Relaxed structures from a DFT study of these cases:
- a Si dangling bond (backed by three C) with added F near the interface of Al2O3 on 4H-SiC(0001)
- a Si dangling bond (backed by three C) near the interface of Al2O3 on 4H-SiC(0001)

They can include metastable forms and reference structures, such as a clean host or a free molecule. Learned potentials proposed many of the starting structures, and made any amorphous part.

A periodic cell (Al50C75FH4O81Si75, charge +1), relaxed in r2SCAN:
286
Lattice="11.0974 0 0 -0.4268 11.0892 0 0.2194 0.2714 24.2736" pbc="T T T"
C 8.172 0.791 0.11
C 0.421 8.183 0.141
C 5.626 9.625 0.099
C 0.023 0.112 0.219
C 10.313 3.068 0.218
C 7.303 3.732 0.21
C 4.275 4.422 0.165
C 6.479 6.643 0.209
C 3.425 7.497 0.198
C 8.678 8.904 0.244
C 2.582 10.464 0.183
C 5.168 1.501 0.301
C 1.279 5.193 0.327
C 2.206 2.318 0.359
C 9.449 5.964 0.418
Si 4.736 6.171 0.735
Si 1.686 6.965 0.741
Si 3.969 9.208 0.746
Si 0.828 9.915 0.724
Si 6.487 0.257 0.777
Si 8.597 2.509 0.786
Si 5.6 3.254 0.834
Si 6.895 8.388 0.762
Si 8.988 10.676 0.84
Si 3.481 1.05 0.949
Si 0.448 1.834 0.872
Si 7.72 5.434 0.894
Si 2.633 4.034 0.986
Si 10.691 4.723 1.036
Si 9.906 7.684 0.962
C 3.93 9.202 2.597
C 0.865 9.941 2.598
C 6.463 0.279 2.713
C 8.592 2.509 2.725
C 5.592 3.254 2.747
C 4.727 6.216 2.692
C 1.737 6.924 2.68
C 6.898 8.43 2.7
C 9.019 10.656 2.748
C 3.462 1.031 2.809
C 0.485 1.788 2.773
C 2.61 4.011 2.839
C 7.724 5.461 2.785
C 9.877 7.695 2.829
Si 2.18 8.68 2.811
C 10.715 4.731 2.874
Si 5.171 7.942 3.324
Si 1.744 0.529 3.388
Si 9.861 1.292 3.392
Si 6.884 2.014 3.362
Si 3.904 2.769 3.428
Si 8.989 4.224 3.43
Si 6.01 4.983 3.384
Si 3.045 5.747 3.396
Si 0.053 6.469 3.442
Si 8.151 7.194 3.4
Si 10.304 9.429 3.386
Si 7.313 10.151 3.371
Si 4.336 10.881 3.382
Si 0.904 3.496 3.457
F 2.287 9.044 4.403
C 1.751 0.51 5.309
C 9.865 1.292 5.297
C 6.873 2.017 5.277
C 3.893 2.756 5.316
C 0.908 3.492 5.337
C 9.001 4.238 5.319
C 6.009 4.991 5.288
C 3.032 5.739 5.305
C 0.066 6.465 5.332
C 8.156 7.206 5.3
C 5.15 7.955 5.271
C 10.326 9.429 5.304
C 7.313 10.152 5.28
C 4.315 10.863 5.303
Si 6.46 0.293 5.923
Si 3.464 1.023 5.935
Si 0.473 1.768 5.947
Si 8.574 2.513 5.934
Si 5.605 3.26 5.926
Si 2.615 3.991 5.945
Si 7.722 5.48 5.932
Si 4.744 6.226 5.934
Si 9.868 7.703 5.938
Si 6.879 8.438 5.928
C 2.189 8.678 5.88
Si 9.014 10.659 5.929
Si 10.714 4.724 5.953
Si 1.742 6.869 6.053
Si 3.99 9.188 6.109
Si 0.836 9.966 6.116
C 6.45 0.295 7.815
C 3.465 1.036 7.822
C 0.48 1.776 7.836
C 8.574 2.521 7.823
C 5.61 3.269 7.813
C 2.617 4.002 7.833
C 10.721 4.738 7.836
C 7.735 5.489 7.813
C 4.748 6.229 7.828
C 9.872 7.709 7.819
C 6.876 8.44 7.825
C 9.011 10.662 7.822
C 1.761 6.938 7.913
C 3.934 9.186 7.955
C 0.882 9.932 7.952
Si 5.18 1.541 8.444
Si 8.143 0.795 8.457
Si 2.194 2.274 8.466
Si 10.283 3.006 8.454
Si 7.312 3.779 8.468
Si 4.33 4.496 8.458
Si 1.328 5.206 8.509
Si 9.439 5.987 8.461
Si 6.464 6.711 8.477
Si 3.483 7.442 8.528
Si 0.463 8.176 8.52
Si 8.583 8.934 8.464
Si 5.636 9.675 8.538
Si 2.618 10.427 8.53
Si 10.701 11.159 8.516
C 5.179 1.554 10.315
C 10.273 2.995 10.335
C 9.458 6.006 10.331
C 8.581 8.943 10.343
C 8.123 0.79 10.351
C 2.202 2.283 10.373
C 7.321 3.801 10.381
C 4.329 4.493 10.352
C 1.33 5.201 10.399
C 6.469 6.709 10.364
C 3.465 7.443 10.414
C 0.484 8.165 10.398
C 5.609 9.668 10.427
C 2.615 10.43 10.415
C 10.719 11.137 10.386
Si 0.478 1.783 10.945
Si 8.555 2.512 10.916
Si 5.621 3.272 10.945
Si 6.416 0.314 11.017
Si 3.492 1.074 10.991
Si 2.629 4.003 10.974
Si 10.688 4.732 10.968
Si 4.775 6.215 10.989
Si 1.753 6.917 11.012
Si 9.857 7.722 10.997
Si 6.885 8.425 11.037
Si 3.893 9.173 11.014
Si 0.906 9.891 11.002
Si 8.99 10.664 10.953
Si 7.788 5.542 11.054
H 0.528 1.766 12.417
O 10.579 4.679 12.549
H 4.757 6.169 12.478
O 6.195 0.396 12.648
O 8.427 2.454 12.572
O 5.602 3.204 12.613
O 2.774 4.021 12.649
O 9.747 7.894 12.647
O 6.915 8.278 12.632
O 0.892 9.685 12.641
O 9.051 10.736 12.583
O 3.632 1.166 12.661
O 8.008 5.696 12.685
O 1.831 6.866 12.671
O 3.778 9.273 12.66
Al 4.259 10.858 13.515
Al 4.002 2.91 13.589
Al 8.121 7.427 13.589
Al 9.341 4.123 13.673
Al 2.004 8.492 13.722
Al 10.174 9.435 13.731
Al 9.572 1.054 13.781
Al 6.901 2.353 13.758
Al 2.558 5.446 13.946
O 10.326 2.637 14.133
O 10.504 11.134 14.418
O 7.971 1.038 14.626
O 5.13 1.94 14.645
O 7.73 3.77 14.603
O 8.699 8.917 14.639
O 2.712 10.168 14.629
O 3.939 4.413 14.738
O 2.889 7.11 14.748
O 0.464 8.73 14.802
O 2.053 1.735 14.87
Al 1.117 11.11 14.883
Al 0.707 2.842 15.048
O 1.264 4.587 14.961
O 9.755 5.248 15.059
O 5.162 10.465 15.152
O 7.611 6.827 15.255
Al 7.921 5.141 15.739
Al 6.694 11.186 15.793
Al 0.133 5.523 15.978
Al 3.835 9.625 16.084
Al 8.141 8.388 16.235
Al 4.747 1.391 16.263
Al 4.45 4.421 16.421
Al 2.859 7.18 16.504
O 10.957 2.407 16.613
Al 0.383 8.623 16.624
O 0.6 10.704 16.616
O 0.997 6.896 16.664
O 6.24 4.406 16.755
O 4.544 8.013 16.826
O 6.404 1.39 16.899
O 2.327 8.9 16.88
O 7.375 10.02 16.908
O 3.486 11.133 17.049
O 4.066 2.799 17.134
O 9.705 8.455 17.154
O 8.875 5.068 17.322
O 3.267 5.553 17.271
Al 0.232 0.971 17.555
O 0.335 4.716 17.627
Al 6.851 2.962 17.68
Al 10.029 3.582 17.725
O 7.292 7.453 17.728
Al 1.921 10.477 17.862
O 8.528 2.625 18.058
Al 5.627 7.781 18.212
O 1.847 1.145 18.36
Al 1.869 5.198 18.388
Al 8.644 6.481 18.36
O 9.666 11.224 18.535
Al 3.285 2.152 18.573
O 0.579 9.073 18.604
Al 7.119 10.316 18.684
O 5.54 9.492 18.878
Al 9.897 9.075 18.959
O 10.631 2.614 19.192
O 2.383 3.593 19.189
O 6.171 3.463 19.346
Al 9.141 1.47 19.366
O 9.824 7.242 19.423
O 2.658 10.06 19.389
O 7.359 0.822 19.54
O 4.597 1.21 19.469
O 5.362 6.454 19.511
O 8.194 9.305 19.606
Al 4.3 10.491 19.638
O 1.687 6.45 19.672
O 8.134 5.509 19.768
Al 1.788 8.41 19.794
Al 6.473 5.115 19.936
Al 1.01 2.846 20.061
Al 5.936 2.046 20.432
O 3.424 8.154 20.513
Al 9.427 6.271 20.914
O 10.226 9.7 20.947
O 1.518 1.381 20.996
Al 4.421 6.902 21.046
O 9.607 1.183 21.15
O 0.657 4.17 21.152
Al 11.145 0.29 21.427
Al 1.491 5.796 21.4
Al 8.532 9.186 21.391
O 4.536 10.343 21.405
O 1.38 9.019 21.492
O 4.429 2.58 21.582
O 3.412 5.483 21.593
O 11.01 6.81 21.73
O 8.296 7.398 21.714
O 7.201 2.338 21.789
O 6.44 5.146 21.78
O 5.744 7.886 21.829
O 7.303 10.378 21.928
O 9.239 4.673 22.014
Al 3.04 9.341 21.953
Al 2.987 1.47 22.063
Al 8.282 0.956 22.357
Al 5.793 9.613 22.415
Al 7.647 3.952 22.513
Al -0.019 8.496 22.468
Al 3.941 4.074 22.595
Al 6.888 6.785 22.551
Al 10.834 4.162 22.706
O 2.719 10.976 22.942
O 3.515 8.022 23.039
O 0.271 0.512 23.083
O 9.375 9.161 23.107
O 2.611 2.812 23.162
O 1.225 5.198 23.187
H 5.364 1.772 23.48
H 9.72 6.271 23.603

A periodic cell (Al50C75FH4O81Si75, charge -1), relaxed in r2SCAN:
286
Lattice="11.0974 0 0 -0.4268 11.0892 0 0.2194 0.2714 24.2736" pbc="T T T"
C 8.176 0.782 0.114
C 10.319 3.062 0.22
C 7.311 3.729 0.211
C 4.276 4.413 0.167
C 6.483 6.636 0.222
C 3.425 7.477 0.235
C 0.434 8.172 0.184
C 5.597 9.611 0.15
C 0.049 0.08 0.268
C 5.181 1.5 0.281
C 2.2 2.32 0.349
C 8.683 8.896 0.25
C 2.583 10.45 0.271
C 1.285 5.215 0.371
C 9.454 5.957 0.424
Si 6.482 0.248 0.801
Si 8.602 2.503 0.794
Si 5.605 3.248 0.838
Si 4.735 6.163 0.758
Si 6.894 8.384 0.783
Si 3.492 1.069 0.943
Si 0.452 1.821 0.889
Si 7.727 5.429 0.905
Si 1.703 6.993 0.864
Si 3.937 9.166 0.862
Si 0.848 9.874 0.853
Si 8.997 10.669 0.852
Si 2.629 4.032 0.998
Si 9.914 7.676 0.985
Si 10.7 4.72 1.056
C 6.462 0.28 2.716
C 8.594 2.506 2.727
C 5.611 3.258 2.745
C 4.737 6.191 2.699
C 6.92 8.417 2.706
C 3.949 9.124 2.697
C 0.823 9.886 2.7
C 3.485 1.128 2.753
C 0.483 1.792 2.777
C 2.608 4.021 2.843
C 7.73 5.453 2.789
C 1.747 6.951 2.766
C 9.873 7.678 2.839
C 9.002 10.656 2.752
C 10.712 4.725 2.885
Si 5.198 7.915 3.332
Si 1.77 0.524 3.414
Si 9.869 1.289 3.393
Si 6.886 2.004 3.362
Si 3.913 2.792 3.413
Si 8.993 4.217 3.433
Si 6.019 4.974 3.384
Si 3.037 5.751 3.411
Si 8.162 7.183 3.404
Si 2.187 8.703 3.405
Si 10.276 9.421 3.396
Si 7.302 10.152 3.372
Si 4.311 10.885 3.403
Si 0.904 3.49 3.46
Si 0.065 6.464 3.459
F 2.605 10.391 4.042
C 9.857 1.294 5.301
C 6.885 2.021 5.28
C 3.901 2.766 5.31
C 0.902 3.506 5.342
C 9.002 4.232 5.323
C 6.019 4.98 5.288
C 3.043 5.717 5.313
C 0.049 6.451 5.342
C 8.157 7.195 5.301
C 5.182 7.927 5.261
C 10.294 9.423 5.299
C 7.318 10.147 5.282
C 4.391 10.908 5.341
C 1.706 0.591 5.353
C 2.169 8.601 5.352
Si 6.486 0.297 5.937
Si 3.469 1.038 5.933
Si 8.574 2.512 5.929
Si 5.609 3.254 5.916
Si 2.619 3.992 5.936
Si 10.713 4.731 5.948
Si 7.725 5.473 5.924
Si 4.749 6.215 5.919
Si 9.867 7.699 5.926
Si 6.877 8.428 5.914
Si 3.902 9.157 5.929
Si 0.904 9.901 5.941
Si 9.016 10.65 5.917
Si 0.455 1.791 5.964
Si 1.756 6.92 5.972
C 6.463 0.292 7.826
C 3.469 1.038 7.824
C 8.573 2.513 7.827
C 5.613 3.261 7.812
C 2.617 3.991 7.831
C 10.716 4.728 7.839
C 7.736 5.48 7.813
C 4.75 6.215 7.819
C 9.867 7.7 7.812
C 6.874 8.429 7.813
C 3.896 9.162 7.833
C 0.908 9.895 7.833
C 9.011 10.653 7.812
C 0.471 1.779 7.85
C 1.758 6.926 7.858
Si 5.182 1.532 8.434
Si 4.328 4.487 8.444
Si 8.58 8.926 8.444
Si 10.725 11.127 8.446
Si 8.15 0.784 8.454
Si 2.192 2.267 8.456
Si 10.28 3 8.458
Si 7.312 3.771 8.459
Si 1.33 5.208 8.475
Si 9.44 5.981 8.45
Si 6.46 6.702 8.46
Si 3.467 7.438 8.465
Si 0.476 8.167 8.461
Si 5.602 9.656 8.468
Si 2.614 10.404 8.457
C 5.18 1.547 10.31
C 10.269 2.985 10.342
C 4.328 4.482 10.345
C 9.457 5.997 10.327
C 8.574 8.933 10.328
C 10.728 11.112 10.335
C 8.125 0.778 10.353
C 2.2 2.273 10.372
C 7.322 3.792 10.381
C 1.329 5.195 10.382
C 6.467 6.697 10.354
C 3.458 7.435 10.369
C 0.484 8.157 10.362
C 5.589 9.649 10.382
C 2.613 10.417 10.369
Si 0.476 1.757 10.917
Si 8.553 2.5 10.911
Si 5.622 3.262 10.931
Si 8.999 10.651 10.921
Si 6.409 0.291 10.991
Si 3.491 1.059 10.967
Si 2.626 3.996 10.958
Si 10.692 4.725 10.959
Si 7.788 5.534 11.043
Si 4.765 6.212 10.958
Si 1.753 6.912 10.977
Si 9.858 7.718 10.971
Si 6.875 8.417 11.008
Si 3.879 9.158 10.969
Si 0.909 9.878 10.961
H 0.507 1.706 12.393
O 10.59 4.681 12.545
H 4.732 6.18 12.452
O 6.183 0.347 12.625
O 3.634 1.151 12.649
O 8.427 2.444 12.575
O 5.608 3.196 12.608
O 2.775 4.015 12.643
O 1.834 6.867 12.646
O 9.748 7.896 12.629
O 6.912 8.278 12.61
O 3.753 9.25 12.626
O 0.888 9.687 12.611
O 9.071 10.732 12.559
O 8.013 5.689 12.681
Al 4.249 10.827 13.484
Al 4.011 2.906 13.569
Al 8.12 7.429 13.568
Al 9.345 4.131 13.661
Al 2.011 8.494 13.682
Al 10.165 9.444 13.699
Al 9.564 1.06 13.754
Al 6.903 2.365 13.76
Al 2.553 5.438 13.93
O 10.32 2.639 14.135
O 10.484 11.137 14.414
O 7.963 1.035 14.616
O 5.137 1.955 14.647
O 7.733 3.776 14.603
O 8.698 8.915 14.627
O 2.716 10.155 14.608
O 3.935 4.406 14.736
O 2.881 7.1 14.737
O 0.469 8.765 14.784
O 2.035 1.705 14.877
Al 1.099 11.076 14.87
Al 0.702 2.825 15.049
O 1.264 4.572 14.962
O 9.758 5.249 15.055
O 5.158 10.457 15.137
O 7.612 6.828 15.245
Al 7.933 5.145 15.737
Al 6.684 11.186 15.785
Al 0.134 5.511 15.98
Al 3.828 9.622 16.071
Al 8.139 8.391 16.228
Al 4.737 1.395 16.258
Al 4.44 4.413 16.423
Al 2.841 7.176 16.495
O 10.953 2.409 16.625
O 0.976 6.904 16.635
Al 0.369 8.63 16.611
O 0.586 10.693 16.613
O 6.23 4.397 16.763
O 4.532 8.008 16.832
O 6.397 1.391 16.897
O 2.315 8.898 16.858
O 7.363 10.019 16.902
O 3.473 11.132 17.024
O 4.052 2.794 17.142
O 9.697 8.466 17.154
O 8.882 5.076 17.32
O 3.251 5.548 17.271
Al 0.229 0.964 17.555
O 0.342 4.719 17.636
Al 6.842 2.958 17.7
Al 10.032 3.585 17.746
O 7.279 7.449 17.72
Al 1.919 10.465 17.852
O 8.524 2.639 18.081
Al 5.617 7.78 18.225
O 1.845 1.126 18.357
Al 1.873 5.185 18.417
Al 8.632 6.484 18.366
O 9.65 11.236 18.526
Al 3.278 2.134 18.587
O 0.578 9.069 18.606
Al 7.117 10.316 18.686
O 5.534 9.492 18.884
Al 9.898 9.078 18.983
O 10.632 2.623 19.216
O 2.375 3.574 19.204
Al 9.142 1.47 19.39
O 6.151 3.466 19.36
O 9.82 7.237 19.42
O 2.67 10.038 19.363
O 7.365 0.819 19.54
O 4.601 1.194 19.469
O 5.349 6.467 19.534
O 8.18 9.294 19.604
O 1.689 6.449 19.683
Al 4.297 10.472 19.676
O 8.122 5.51 19.765
Al 1.782 8.425 19.822
Al 6.461 5.123 19.956
Al 1.005 2.846 20.106
Al 5.912 2.052 20.459
O 3.405 8.157 20.557
Al 9.428 6.278 20.923
O 10.208 9.716 20.911
O 1.516 1.367 21.011
Al 4.41 6.914 21.1
O 9.614 1.177 21.179
O 0.665 4.184 21.177
Al 1.499 5.811 21.432
Al 8.531 9.187 21.403
O 4.524 10.334 21.435
Al 11.148 0.271 21.468
O 1.365 9.057 21.511
O 4.415 2.555 21.596
O 3.413 5.468 21.593
O 11.014 6.831 21.726
O 8.287 7.398 21.71
O 7.205 2.342 21.783
O 6.446 5.149 21.788
O 5.743 7.893 21.853
O 7.29 10.373 21.945
O 9.247 4.684 22.009
Al 3.025 9.332 22.03
Al 2.965 1.444 22.119
Al 8.273 0.952 22.381
Al 7.656 3.956 22.525
Al 0.007 8.489 22.538
Al 5.78 9.614 22.472
Al 3.926 4.062 22.614
Al 6.89 6.789 22.573
Al 10.842 4.193 22.738
O 2.731 10.953 23.003
O 0.358 0.418 23.117
O 2.567 2.837 23.14
O 3.498 7.977 23.064
O 9.388 9.153 23.102
O 1.221 5.254 23.213
H 5.408 1.771 23.462
H 9.724 6.272 23.61

A periodic cell (Al50C75FH4O81Si75, net moment 1 μB), relaxed in r2SCAN:
286
Lattice="11.0974 0 0 -0.4268 11.0892 0 0.2194 0.2714 24.2736" pbc="T T T"
C 8.177 0.788 0.115
C 0.409 8.18 0.134
C 5.615 9.623 0.11
C 10.313 3.058 0.215
C 7.305 3.732 0.216
C 4.277 4.418 0.168
C 6.485 6.643 0.214
C 3.441 7.476 0.159
C 8.675 8.904 0.248
C 2.585 10.461 0.19
C 0.048 0.084 0.257
C 5.17 1.501 0.305
C 1.278 5.192 0.295
C 2.207 2.317 0.363
C 9.449 5.962 0.42
Si 4.738 6.172 0.732
Si 1.692 6.971 0.72
Si 6.485 0.251 0.783
Si 8.599 2.507 0.79
Si 5.599 3.254 0.838
Si 6.891 8.393 0.768
Si 3.938 9.195 0.768
Si 0.874 9.874 0.797
Si 8.999 10.672 0.848
Si 0.45 1.822 0.877
Si 7.723 5.436 0.899
Si 3.482 1.048 0.953
Si 2.627 4.038 0.984
Si 10.7 4.724 1.028
Si 9.911 7.684 0.963
C 1.719 6.871 2.599
C 3.957 9.22 2.627
C 6.462 0.292 2.717
C 8.591 2.515 2.728
C 5.591 3.261 2.749
C 4.719 6.227 2.694
C 6.904 8.432 2.703
Si 2.177 8.686 2.683
C 0.853 9.961 2.713
C 3.46 1.037 2.811
C 0.483 1.8 2.777
C 2.611 4.009 2.838
C 7.722 5.466 2.789
C 9.882 7.702 2.832
C 9.01 10.662 2.753
C 10.709 4.732 2.869
Si 5.173 7.96 3.33
Si 1.74 0.543 3.405
Si 9.862 1.295 3.39
Si 6.883 2.021 3.36
Si 3.901 2.772 3.423
Si 8.989 4.229 3.425
Si 6.003 4.995 3.382
Si 3.018 5.758 3.382
Si 0.075 6.472 3.423
Si 8.157 7.201 3.398
Si 10.293 9.44 3.405
Si 7.307 10.157 3.368
Si 4.335 10.883 3.381
Si 0.901 3.505 3.451
F 2.395 8.361 4.358
C 1.752 0.544 5.309
C 9.863 1.298 5.299
C 6.873 2.027 5.278
C 3.892 2.77 5.317
C 0.905 3.505 5.335
C 9.002 4.247 5.32
C 6.006 5 5.29
C 3.018 5.757 5.314
C 0.077 6.482 5.335
C 8.155 7.211 5.302
C 5.153 7.961 5.278
C 10.301 9.435 5.309
C 7.306 10.159 5.281
C 4.312 10.884 5.3
C 2.192 8.686 5.819
Si 6.457 0.301 5.916
Si 3.463 1.039 5.932
Si 0.471 1.783 5.942
Si 8.574 2.521 5.93
Si 5.603 3.269 5.922
Si 2.612 4.008 5.942
Si 10.717 4.739 5.948
Si 7.72 5.487 5.927
Si 4.736 6.235 5.931
Si 9.867 7.707 5.935
Si 6.875 8.441 5.925
Si 9.006 10.664 5.925
Si 0.851 9.967 6.021
Si 1.737 6.882 6.114
Si 3.976 9.206 6.077
C 6.449 0.297 7.813
C 3.467 1.039 7.823
C 0.481 1.775 7.833
C 8.572 2.522 7.823
C 5.609 3.272 7.815
C 2.615 4 7.837
C 10.719 4.736 7.84
C 7.734 5.49 7.815
C 4.745 6.229 7.832
C 9.871 7.706 7.821
C 6.875 8.441 7.826
C 9.01 10.661 7.819
C 3.927 9.186 7.935
C 0.903 9.912 7.891
C 1.754 6.912 7.955
Si 5.181 1.543 8.441
Si 8.143 0.794 8.452
Si 2.196 2.273 8.462
Si 10.282 3.003 8.451
Si 7.311 3.781 8.465
Si 4.327 4.497 8.458
Si 1.324 5.193 8.525
Si 9.439 5.986 8.461
Si 6.461 6.712 8.475
Si 3.479 7.442 8.526
Si 0.466 8.172 8.511
Si 8.583 8.932 8.459
Si 5.629 9.675 8.526
Si 2.619 10.423 8.509
Si 10.714 11.145 8.481
C 8.123 0.788 10.35
C 5.179 1.554 10.315
C 10.272 2.991 10.335
C 9.459 6.004 10.334
C 8.579 8.941 10.341
C 2.202 2.28 10.373
C 7.32 3.801 10.383
C 4.327 4.492 10.356
C 1.327 5.193 10.415
C 6.468 6.708 10.365
C 3.465 7.444 10.416
C 0.483 8.166 10.394
C 5.605 9.667 10.422
C 2.613 10.427 10.404
C 10.725 11.126 10.359
Si 0.478 1.772 10.931
Si 8.554 2.509 10.913
Si 5.62 3.271 10.944
Si 8.995 10.661 10.938
Si 6.415 0.311 11.013
Si 3.492 1.071 10.985
Si 2.627 3.998 10.979
Si 10.686 4.727 10.973
Si 4.774 6.215 10.988
Si 1.752 6.915 11.01
Si 9.857 7.723 10.994
Si 6.883 8.425 11.033
Si 3.89 9.173 11.008
Si 0.907 9.889 10.994
Si 7.788 5.542 11.054
H 0.518 1.738 12.404
H 4.755 6.168 12.479
O 6.194 0.393 12.646
O 8.425 2.451 12.571
O 5.602 3.203 12.615
O 10.573 4.68 12.553
O 9.748 7.896 12.646
O 6.915 8.281 12.629
O 0.89 9.688 12.636
O 9.063 10.739 12.572
O 3.632 1.164 12.658
O 2.775 4.018 12.656
O 8.006 5.698 12.687
O 1.831 6.871 12.672
O 3.773 9.277 12.657
Al 4.257 10.86 13.514
Al 4.001 2.91 13.589
Al 8.121 7.43 13.587
Al 9.338 4.125 13.675
Al 2.006 8.5 13.719
Al 10.174 9.44 13.726
Al 9.571 1.056 13.772
Al 6.901 2.352 13.755
Al 2.558 5.449 13.948
O 10.325 2.638 14.127
O 10.499 11.138 14.418
O 7.971 1.037 14.623
O 5.129 1.94 14.645
O 7.729 3.771 14.604
O 8.698 8.919 14.638
O 2.712 10.172 14.63
O 3.941 4.416 14.742
O 2.889 7.114 14.751
O 0.466 8.747 14.805
O 2.049 1.736 14.867
Al 1.11 11.11 14.891
Al 0.704 2.843 15.045
O 1.264 4.589 14.964
O 9.756 5.244 15.064
O 5.163 10.467 15.154
O 7.613 6.828 15.255
Al 7.921 5.142 15.744
Al 6.695 11.191 15.796
Al 0.133 5.524 15.985
Al 3.834 9.63 16.09
Al 8.139 8.392 16.239
Al 4.75 1.398 16.267
Al 4.451 4.427 16.425
Al 2.854 7.187 16.509
O 10.95 2.414 16.607
Al 0.378 8.631 16.631
O 0.594 10.719 16.625
O 0.992 6.903 16.659
O 6.241 4.409 16.759
O 4.538 8.015 16.837
O 6.408 1.4 16.899
O 2.323 8.909 16.88
O 7.377 10.024 16.908
O 3.483 11.141 17.044
O 4.069 2.805 17.137
O 9.702 8.463 17.156
O 8.877 5.076 17.324
O 3.263 5.556 17.272
Al 0.226 0.991 17.575
O 0.34 4.718 17.634
Al 6.849 2.968 17.697
Al 10.03 3.587 17.727
O 7.282 7.456 17.729
Al 1.918 10.489 17.864
O 8.528 2.639 18.076
Al 5.617 7.783 18.235
O 1.851 1.159 18.361
Al 1.874 5.2 18.402
Al 8.633 6.485 18.369
O 9.656 11.22 18.533
Al 3.294 2.156 18.581
O 0.579 9.075 18.604
Al 7.123 10.318 18.689
O 5.539 9.504 18.871
Al 9.898 9.079 18.971
O 10.649 2.586 19.169
O 2.39 3.595 19.194
Al 9.142 1.466 19.378
O 6.163 3.474 19.355
O 9.823 7.24 19.42
O 2.649 10.085 19.392
O 7.369 0.825 19.537
O 4.607 1.213 19.465
O 5.351 6.467 19.537
O 8.19 9.3 19.61
Al 4.298 10.488 19.649
O 1.688 6.457 19.675
O 8.124 5.514 19.771
Al 1.791 8.418 19.8
Al 6.46 5.129 19.956
Al 1.014 2.841 20.059
Al 5.924 2.058 20.449
O 3.441 8.181 20.485
Al 9.432 6.272 20.919
O 10.225 9.711 20.941
O 1.511 1.386 21.003
O 0.63 4.175 21.123
Al 4.406 6.937 21.105
O 9.618 1.196 21.169
Al 1.478 5.795 21.403
Al 8.53 9.191 21.401
O 4.548 10.35 21.406
Al 11.149 0.291 21.459
O 1.385 9.013 21.494
O 4.422 2.589 21.578
O 3.403 5.488 21.595
O 11.011 6.819 21.729
O 8.307 7.399 21.716
O 7.2 2.343 21.79
O 6.442 5.154 21.792
O 5.776 7.907 21.822
O 7.301 10.393 21.922
O 9.236 4.672 22.011
Al 3.042 9.359 21.96
Al 2.982 1.473 22.072
Al 8.279 0.961 22.372
Al 5.797 9.624 22.433
Al 7.645 3.957 22.524
Al -0.019 8.508 22.485
Al 3.932 4.08 22.604
Al 6.9 6.796 22.56
Al 10.828 4.146 22.7
O 2.732 10.986 22.931
O 3.553 7.995 22.983
O 0.331 0.446 23.11
O 9.363 9.176 23.103
O 2.608 2.816 23.162
O 1.218 5.164 23.161
H 5.363 1.77 23.484
H 9.72 6.274 23.606
